Relaxed crystal structures

LiInSb (F-43m), relaxed in r2SCAN:
{"group": "F-43m", "cell": {"a": 6.537}, "sites": [["Li", "4a", 0, 0, 0], ["Sb", "4c", 0.25, 0.25, 0.25], ["In", "4d", 0.75, 0.75, 0.75]]}

LiCdSb (F-43m), relaxed in r2SCAN:
{"group": "F-43m", "cell": {"a": 6.417}, "sites": [["Li", "4a", 0, 0, 0], ["Sb", "4c", 0.25, 0.25, 0.25], ["Cd", "4d", 0.75, 0.75, 0.75]]}

LiSnSb (F-43m), relaxed in r2SCAN:
{"group": "F-43m", "cell": {"a": 6.613}, "sites": [["Li", "4a", 0, 0, 0], ["Sb", "4c", 0.25, 0.25, 0.25], ["Sn", "4d", 0.75, 0.75, 0.75]]}

LiGeSb (F-43m), relaxed in r2SCAN:
{"group": "F-43m", "cell": {"a": 6.294}, "sites": [["Li", "4a", 0, 0, 0], ["Sb", "4c", 0.25, 0.25, 0.25], ["Ge", "4d", 0.75, 0.75, 0.75]]}
